Relaxed surfaces of Ga4As3Ge (P-43m)

Miller indices refer to the conventional cell with roughly a = 5.7 Å. A slab's termination, or an adsorbate's site, needn't be the most stable one. Unless it was free, the lattice is the bulk crystal's, which may come from another functional.

A (111) slab (12 As, 16 Ga and 4 Ge atoms), relaxed in r2SCAN with the first 16 atoms held:
32
Lattice="8.0326 0 0 4.0163 6.9565 0 0 0 24.6212" pbc="T T F"
Ga 8.033 4.638 10.249
Ga 2.027 1.17 10.281
Ga 6.005 1.17 10.281
Ga 4.016 4.616 10.281
Ge 4.016 2.319 11.093
As 8.033 2.319 11.093
As 6.024 5.797 11.093
As 10.041 5.797 11.093
Ga 4.016 2.319 13.529
Ga 8.033 2.297 13.56
Ga 6.005 5.808 13.56
Ga 10.06 5.808 13.56
Ge 0 0 14.372
As 4.016 0 14.372
As 2.008 3.478 14.372
As 6.024 3.478 14.372
Ga 4.016 6.946 6.469
Ga 4.016 0.023 7.483
Ga 2.038 3.452 7.466
Ga 5.995 3.452 7.466
As 1.91 1.097 7.743
As 6.123 1.097 7.743
Ge 8.033 4.624 7.69
As 4.016 4.737 7.748
Ga 6.067 4.416 16.684
Ga 9.998 4.416 16.684
As 4.016 6.029 16.695
Ge 8.033 6.035 16.705
Ga 4.016 1.356 17.637
Ga 8.033 1.385 17.615
As 2.014 2.567 18.32
As 6.018 2.567 18.32

A (110) slab (9 As, 12 Ga and 3 Ge atoms), relaxed in r2SCAN with the first 8 atoms held:
24
Lattice="5.6799 0 0 0 8.0326 0 0 0 24" pbc="T T F"
Ge 0 0 10.986
Ga 4.274 1.989 10.986
As 0 4.016 10.986
Ga 4.274 6.044 10.986
Ga 1.406 0 12.975
As 2.84 2.008 12.994
Ga 1.406 4.016 13.014
As 2.84 6.024 12.994
As 0.198 0 6.607
Ge 5.422 4.016 7.084
Ga 4.536 1.816 7.332
Ga 4.536 6.217 7.332
Ga 1.287 0 8.92
Ga 1.374 4.016 8.913
As 2.784 1.991 8.991
As 2.784 6.042 8.991
As 5.625 0 14.968
Ge 5.631 4.016 14.963
Ga 4.211 2.032 15.082
Ga 4.211 6.001 15.082
Ga 1.778 0 16.546
Ga 1.777 4.016 16.541
As 2.963 1.995 17.209
As 2.963 6.037 17.209

A (331) slab (24 As, 32 Ga and 8 Ge atoms), relaxed in r2SCAN with the first 24 atoms held:
64
Lattice="8.0326 0 0 4.0163 17.5067 0 0 0 24.7121" pbc="T T F"
Ga 2.027 8.767 10.904
Ga 6.005 8.767 10.904
Ga 4.016 17.489 10.917
Ga 8.033 17.498 10.879
As 2.008 1.382 11.227
As 6.024 1.382 11.227
Ge 4.016 10.135 11.227
As 8.033 10.135 11.227
Ga 4.016 5.52 12.182
Ga 8.033 5.511 12.22
Ga 6.005 14.295 12.207
Ga 10.06 14.295 12.207
As 2.008 6.911 12.53
As 6.024 6.911 12.53
Ge 4.016 15.664 12.53
As 8.033 15.664 12.53
Ga 1.989 2.317 13.51
Ga 6.044 2.317 13.51
Ga 4.016 11.048 13.485
Ga 8.033 11.039 13.523
As 4.016 3.686 13.833
Ge 8.033 3.686 13.833
As 6.024 12.439 13.833
As 10.041 12.439 13.833
As 1.986 2.726 7.122
As 6.047 2.726 7.122
Ga 8.033 1.426 7.442
Ga 4.016 1.471 7.413
Ge 8.033 16.801 8.418
As 1.997 8.125 8.507
As 6.035 8.125 8.507
As 4.016 16.697 8.485
Ga 6.086 15.53 8.653
Ga 9.979 15.53 8.653
Ga 8.033 6.792 8.835
Ga 4.016 6.792 8.876
Ga 2.024 3.26 9.578
Ga 6.009 3.26 9.578
As 6.02 13.418 9.803
As 10.045 13.418 9.803
Ge 4.016 4.612 9.933
As 8.033 4.627 9.918
Ga 4.016 12.075 9.942
Ga 8.033 12.118 9.926
Ge 8.033 8.868 14.624
Ga 2.232 7.868 14.837
Ga 5.801 7.868 14.837
Ga 4.016 16.484 14.824
Ga 8.033 16.578 14.847
As 1.98 0.404 15.122
As 6.053 0.404 15.122
As 4.016 9.452 15.329
Ga 5.811 13.758 15.845
Ga 10.254 13.758 15.845
Ga 8.033 4.859 16.049
Ge 8.033 14.513 16.211
Ge 4.016 3.379 16.334
Ga 1.837 2.231 16.706
Ga 6.196 2.231 16.706
Ga 4.016 5.769 16.755
As 1.781 6.513 16.813
As 6.251 6.513 16.813
As 4.016 14.916 16.851
As 8.033 3.128 17.945

A (211) slab (15 As, 20 Ga and 5 Ge atoms), relaxed in r2SCAN with the first 16 atoms held:
40
Lattice="8.0326 0 0 0 9.8379 0 0 0 24.3747" pbc="T T F"
As 0 0 10.448
Ge 4.016 0 10.448
Ga 4.016 2.436 10.448
Ga 0 2.467 10.426
As 2.008 3.279 11.608
As 6.024 3.279 11.608
Ga 1.989 5.747 11.619
Ga 6.044 5.747 11.619
Ga 4.016 9.026 12.745
Ge 0 6.559 12.767
As 4.016 6.559 12.767
Ga 0 8.995 12.767
As 2.008 0 13.926
As 6.024 0 13.926
Ga 2.027 2.467 13.938
Ga 6.005 2.467 13.938
As 2.753 9.659 6.845
As 5.28 9.659 6.845
Ga 2.104 2.032 7.407
Ga 5.928 2.032 7.407
Ge 0 3.045 7.956
As 4.016 3.345 8.064
Ga 0 5.376 8.479
Ga 4.016 5.654 8.582
As 1.945 6.623 9.25
As 6.088 6.623 9.25
Ga 2.076 9.138 9.25
Ga 5.957 9.138 9.25
Ge 4.016 3.458 15.008
Ga 0 5.802 15.102
As 0 3.107 15.213
Ga 4.016 5.895 15.166
Ga 2.13 9.062 16.231
Ga 5.903 9.062 16.231
Ga 0 0.778 16.359
As 1.932 6.582 16.529
As 6.101 6.582 16.529
Ga 4.016 1.887 16.746
Ge 0 7.866 17.712
As 4.016 9.63 17.758

A (110) slab (18 As, 24 Ga and 6 Ge atoms), relaxed in r2SCAN:
48
Lattice="8.0326 0 0 0 11.3599 0 0 0 26.0273" pbc="T T F"
As 1.979 8.406 6.68
As 6.053 8.406 6.68
Ga 4.016 9.529 7.353
Ga 0 9.587 7.376
As 0 5.512 8.689
Ge 4.016 0.085 8.783
Ga 1.837 7.128 8.799
Ga 6.195 7.128 8.799
As 0 0.057 8.996
Ge 4.016 6.074 9.319
Ga 2.057 1.232 9.444
Ga 5.976 1.232 9.444
Ga 0 4.505 10.898
As 2.043 8.517 10.921
As 5.99 8.517 10.921
Ga 4.016 10.028 10.891
Ga 4.016 4.355 11.046
As 1.975 2.983 11.071
As 6.058 2.983 11.071
Ga 0 9.947 11.093
As 4.016 0.063 12.939
Ge 0 0.052 13.043
Ga 1.982 1.471 13.05
Ga 6.051 1.471 13.05
Ge 0 5.732 12.985
Ga 1.982 7.151 12.978
Ga 6.051 7.151 12.978
As 4.016 5.743 13.088
Ga 0 4.267 14.934
As 1.975 8.663 14.956
As 6.058 8.663 14.956
Ga 4.016 10.035 14.981
As 2.043 2.837 15.106
As 5.99 2.837 15.106
Ga 4.016 4.348 15.136
Ga 0 10.185 15.129
Ga 2.057 6.912 16.583
Ga 5.976 6.912 16.583
Ge 4.016 0.394 16.708
As 0 5.737 17.031
Ga 1.837 1.448 17.229
Ga 6.195 1.448 17.229
Ge 4.016 5.765 17.244
As 0 11.192 17.338
Ga 4.016 3.849 18.675
Ga 0 3.907 18.652
As 1.979 2.726 19.347
As 6.053 2.726 19.347
